Relaxed crystal structures

Ba2CoSi2O7 (C2/c), relaxed in r2SCAN+U:
{"group": "C2/c", "cell": {"a": 8.469, "b": 10.742, "c": 8.485, "beta": 111.44}, "sites": [["Ba", "8f", 0.2265, 0.0419, 0.4737], ["Co", "4e", 0, 0.7423, 0.25], ["Si", "8f", 0.1135, 0.2823, 0.1378], ["O", "4e", 0, 0.3332, 0.25], ["O", "8f", 0.0272, 0.353, 0.9565], ["O", "8f", 0.1099, 0.1329, 0.1321], ["O", "8f", 0.2001, 0.1563, 0.7637]]}

Sr2CoGe2O7 (C2/c), relaxed in r2SCAN+U:
{"group": "C2/c", "cell": {"a": 8.392, "b": 10.656, "c": 8.586, "beta": 113.76}, "sites": [["Sr", "8f", 0.2236, 0.0311, 0.4836], ["Co", "4e", 0, 0.7401, 0.25], ["Ge", "8f", 0.1086, 0.2869, 0.1307], ["O", "4e", 0, 0.3574, 0.25], ["O", "8f", 0.008, 0.3671, 0.9373], ["O", "8f", 0.097, 0.1251, 0.1289], ["O", "8f", 0.1868, 0.1421, 0.7678]]}

Ba2CoGe2O7 (C2/c), relaxed in r2SCAN+U:
{"group": "C2/c", "cell": {"a": 8.652, "b": 11.029, "c": 8.685, "beta": 112.28}, "sites": [["Ba", "8f", 0.2263, 0.0384, 0.476], ["Co", "4e", 0, 0.7419, 0.25], ["Ge", "8f", 0.115, 0.2817, 0.1354], ["O", "4e", 0, 0.3464, 0.25], ["O", "8f", 0.024, 0.3582, 0.945], ["O", "8f", 0.107, 0.1253, 0.1354], ["O", "8f", 0.1881, 0.1517, 0.7611]]}

Ra2CoSi2O7 (C2/c), relaxed in r2SCAN+U:
{"group": "C2/c", "cell": {"a": 8.576, "b": 10.977, "c": 8.551, "beta": 110.53}, "sites": [["Ra", "8f", 0.2283, 0.0441, 0.4726], ["Co", "4e", 0, 0.7432, 0.25], ["Si", "8f", 0.1139, 0.2791, 0.1376], ["O", "4e", 0, 0.328, 0.25], ["O", "8f", 0.0309, 0.3481, 0.9585], ["O", "8f", 0.1097, 0.1329, 0.1309], ["O", "8f", 0.2025, 0.162, 0.7654]]}

Ba2CoGe2O7 (P-421m), relaxed in r2SCAN+U:
{"group": "P-42_1m", "cell": {"a": 8.398, "c": 5.564}, "sites": [["Ba", "4e", 0.1653, 0.6653, 0.4923], ["Co", "2a", 0, 0, 0], ["Ge", "4e", 0.3592, 0.8592, 0.0397], ["O", "2c", 0, 0.5, 0.8411], ["O", "4e", 0.3616, 0.8616, 0.7297], ["O", "8f", 0.0795, 0.1843, 0.8123]]}
